Relaxed structures: Im-3m Ta(110) on I-42d SiO2(110)

13 cells of Ta(110) on 4 of SiO2(110), with [2-2-1] along [1-11]; the film is strained by +3.6% and −2.4% in the plane and −0.1% along its normal. The learned potential PET-MAD placed the film on the substrate, for up to three pairs of terminations. DFT then relaxed up to 6 Å on each side of the interface, with the rest of the substrate held and the rest of the film rigid, and the same atoms of each slab alone.

The interface (O88Si44Ta65), relaxed in r2SCAN+rVV10:
197
Lattice="-10.0499 0 0 -4.4754 -10.0349 0 0 0 43.2" pbc="T T F"
O -8.774 -7.956 6.953
O -3.749 -7.956 6.953
O -9.049 -2.939 6.953
O -4.024 -2.939 6.953
Si -12.62 -7.558 7.808
Si -7.595 -7.558 7.808
Si -7.87 -2.54 7.808
Si -2.845 -2.54 7.808
O -12.03 -6.091 8.087
O -7.005 -6.091 8.087
O -7.28 -1.074 8.087
O -2.255 -1.074 8.087
O -11.791 -8.547 8.775
O -6.766 -8.547 8.775
O -7.041 -3.53 8.775
O -2.016 -3.53 8.775
Si -12.271 -5.047 9.298
Si -7.246 -5.047 9.298
Si -7.521 -0.03 9.298
Si -2.496 -0.03 9.298
O -8.75 -5.293 9.829
O -3.725 -5.293 9.829
O -9.025 -0.275 9.829
O -4 -0.275 9.829
O -11.261 -5.299 10.525
O -6.236 -5.299 10.525
O -6.51 -0.281 10.525
O -1.485 -0.281 10.525
Si -9.764 -5.018 11.051
Si -4.739 -5.018 11.051
Si -10.038 0 11.051
Si -5.013 0 11.051
O -9.312 -8.507 11.539
O -4.287 -8.507 11.539
O -9.587 -3.489 11.539
O -4.562 -3.489 11.539
O -9.45 -6.001 12.29
O -4.425 -6.001 12.29
O -9.725 -0.984 12.29
O -4.7 -0.984 12.29
Si -9.638 -7.526 12.781
Si -4.613 -7.526 12.781
Si -9.913 -2.509 12.781
Si -4.888 -2.509 12.781
O -11.15 -7.797 13.272
O -6.125 -7.797 13.272
O -6.4 -2.779 13.272
O -1.375 -2.779 13.272
O -8.638 -7.797 14.018
O -3.613 -7.797 14.018
O -8.913 -2.779 14.018
O -3.888 -2.779 14.018
Si -12.15 -7.526 14.508
Si -7.125 -7.526 14.508
Si -7.4 -2.509 14.508
Si -2.375 -2.509 14.508
O -11.963 -6.001 14.999
O -6.938 -6.001 14.999
O -7.213 -0.984 14.999
O -2.188 -0.984 14.999
O -11.825 -8.51 15.745
O -6.8 -8.51 15.745
O -7.075 -3.492 15.745
O -2.05 -3.492 15.745
Si -7.263 -5.017 16.236
Si -2.238 -5.017 16.236
Si -7.537 0 16.236
Si -2.513 0 16.236
O -8.775 -5.288 16.727
O -3.75 -5.288 16.727
O -9.05 -0.271 16.727
O -4.025 -0.271 16.727
O -11.288 -5.288 17.472
O -6.263 -5.288 17.472
O -6.538 -0.271 17.472
O -1.512 -0.271 17.472
Si -9.775 -5.017 17.963
Si -4.75 -5.017 17.963
Si -5.025 0 17.963
Si 0 0 17.963
O -9.313 -8.51 18.454
O -4.288 -8.51 18.454
O -9.588 -3.492 18.454
O -4.563 -3.492 18.454
O -9.45 -6.001 19.2
O -4.425 -6.001 19.2
O -9.725 -0.984 19.2
O -4.7 -0.984 19.2
Si -9.638 -7.526 19.691
Si -4.613 -7.526 19.691
Si -9.913 -2.509 19.691
Si -4.888 -2.509 19.691
O -11.149 -7.869 20.14
O -6.136 -7.746 20.181
O -6.385 -2.85 20.191
O -1.373 -2.769 20.191
O -8.64 -7.775 20.942
O -3.623 -7.812 20.918
O -8.901 -2.774 20.924
O -3.884 -2.735 20.932
Si -12.15 -7.559 21.362
Si -7.123 -7.501 21.435
Si -7.383 -2.538 21.421
Si -2.371 -2.503 21.431
O -11.891 -6.019 21.771
O -7.112 -1.002 21.851
O -6.97 -5.992 21.99
O -2.126 -1.007 21.985
O -11.892 -8.523 22.621
O -6.734 -8.496 22.642
O -2.09 -3.542 22.63
O -7.106 -3.489 22.702
Si -12.275 -5.092 23.03
Si -7.511 -0.033 23.079
Si -6.878 -10.004 23.189
Si -7.237 -5.008 23.242
O -3.702 -5.528 23.532
O -8.981 -0.486 23.577
O -3.923 -0.17 23.703
O -8.719 -5.27 23.834
O -11.267 -5.351 24.259
O -6.459 -0.144 24.299
O -6.157 -5.26 24.438
O -1.367 -0.187 24.422
Si -4.557 -5.04 24.843
Si -4.96 -0.122 24.944
Si -9.838 -5.347 25.023
O -4.299 -3.409 24.963
Si -9.851 -0.41 24.98
O -13.73 -8.962 25.642
O -9.278 -8.61 25.783
O -9.808 -3.814 25.864
Ta -4.074 -3.189 26.88
Ta -12.297 -9.604 27.079
Ta -10.379 -7.267 27.072
Ta -3.142 -6.362 27.07
Ta -9.564 -1.975 27.073
Ta -2.149 -0.963 27.128
Ta -5.013 -8.623 27.209
Ta -7.686 -7.951 27.176
Ta -5.867 -5.715 27.168
Ta -11.538 -4.147 27.194
Ta -8.614 -4.915 27.295
Ta -6.764 -2.411 27.292
Ta -4.915 -0.233 27.392
Ta -12.719 -7.964 29.369
Ta -10.905 -5.662 29.43
Ta -3.586 -4.87 29.381
Ta -6.337 -4.11 29.428
Ta -1.771 -2.551 29.431
Ta -10.022 -0.244 29.398
Ta -7.177 -9.505 29.457
Ta -9.961 -8.669 29.511
Ta -5.402 -7.163 29.495
Ta -8.133 -6.441 29.496
Ta -9.089 -3.34 29.486
Ta -4.506 -1.833 29.531
Ta -7.269 -1.007 29.484
Ta -12.224 -9.505 31.765
Ta -4.922 -8.734 31.765
Ta -7.67 -7.962 31.765
Ta -10.419 -7.19 31.765
Ta -3.117 -6.418 31.765
Ta -5.865 -5.646 31.765
Ta -8.613 -4.874 31.765
Ta -11.361 -4.102 31.765
Ta -4.059 -3.33 31.765
Ta -6.807 -2.558 31.765
Ta -9.555 -1.786 31.765
Ta -2.253 -1.014 31.765
Ta -5.001 -0.243 31.765
Ta -7.196 -9.506 34.121
Ta -9.944 -8.734 34.121
Ta -12.692 -7.962 34.121
Ta -5.39 -7.191 34.121
Ta -8.138 -6.419 34.121
Ta -10.886 -5.647 34.121
Ta -3.585 -4.875 34.121
Ta -6.333 -4.103 34.121
Ta -9.081 -3.331 34.121
Ta -1.779 -2.559 34.121
Ta -4.527 -1.787 34.121
Ta -7.275 -1.015 34.121
Ta -10.023 -0.243 34.121
Ta -12.214 -9.508 36.33
Ta -4.912 -8.736 36.33
Ta -7.66 -7.964 36.33
Ta -10.408 -7.192 36.33
Ta -3.106 -6.42 36.33
Ta -5.854 -5.648 36.33
Ta -8.602 -4.876 36.33
Ta -11.35 -4.104 36.33
Ta -4.048 -3.332 36.33
Ta -6.796 -2.561 36.33
Ta -9.544 -1.789 36.33
Ta -2.243 -1.017 36.33
Ta -4.991 -0.245 36.33

The strained slab of Im-3m Ta(110) alone (Ta65), relaxed in r2SCAN+rVV10:
65
Lattice="-10.0499 0 0 -4.4754 -10.0349 0 0 0 22.4" pbc="T T F"
Ta -12.217 -9.522 6.649
Ta -4.915 -8.75 6.649
Ta -7.663 -7.978 6.649
Ta -10.411 -7.206 6.648
Ta -3.108 -6.435 6.649
Ta -5.857 -5.662 6.649
Ta -8.605 -4.89 6.649
Ta -11.354 -4.119 6.649
Ta -4.051 -3.347 6.649
Ta -6.799 -2.575 6.649
Ta -9.548 -1.803 6.649
Ta -2.247 -1.032 6.649
Ta -4.993 -0.259 6.649
Ta -7.191 -9.522 8.88
Ta -9.939 -8.75 8.88
Ta -12.687 -7.978 8.881
Ta -5.385 -7.206 8.88
Ta -8.133 -6.434 8.88
Ta -10.881 -5.662 8.88
Ta -3.579 -4.891 8.88
Ta -6.327 -4.119 8.88
Ta -9.075 -3.347 8.88
Ta -1.773 -2.575 8.88
Ta -4.521 -1.803 8.88
Ta -7.269 -1.031 8.88
Ta -10.017 -0.259 8.88
Ta -12.216 -9.522 11.201
Ta -4.914 -8.75 11.201
Ta -7.662 -7.978 11.201
Ta -10.41 -7.206 11.201
Ta -3.108 -6.434 11.201
Ta -5.856 -5.662 11.201
Ta -8.604 -4.89 11.201
Ta -11.352 -4.118 11.201
Ta -4.05 -3.347 11.201
Ta -6.798 -2.575 11.201
Ta -9.546 -1.803 11.201
Ta -2.244 -1.031 11.201
Ta -4.992 -0.259 11.201
Ta -7.188 -9.523 13.557
Ta -9.936 -8.751 13.557
Ta -12.684 -7.979 13.557
Ta -5.382 -7.207 13.557
Ta -8.13 -6.435 13.557
Ta -10.878 -5.663 13.557
Ta -3.576 -4.891 13.557
Ta -6.324 -4.119 13.557
Ta -9.072 -3.347 13.557
Ta -1.77 -2.575 13.557
Ta -4.518 -1.803 13.557
Ta -7.266 -1.032 13.557
Ta -10.014 -0.26 13.557
Ta -12.206 -9.524 15.765
Ta -4.904 -8.752 15.765
Ta -7.652 -7.98 15.765
Ta -10.4 -7.208 15.765
Ta -3.098 -6.436 15.765
Ta -5.846 -5.664 15.765
Ta -8.594 -4.893 15.765
Ta -11.342 -4.121 15.765
Ta -4.04 -3.349 15.765
Ta -6.788 -2.577 15.765
Ta -9.536 -1.805 15.765
Ta -2.234 -1.033 15.765
Ta -4.982 -0.261 15.765
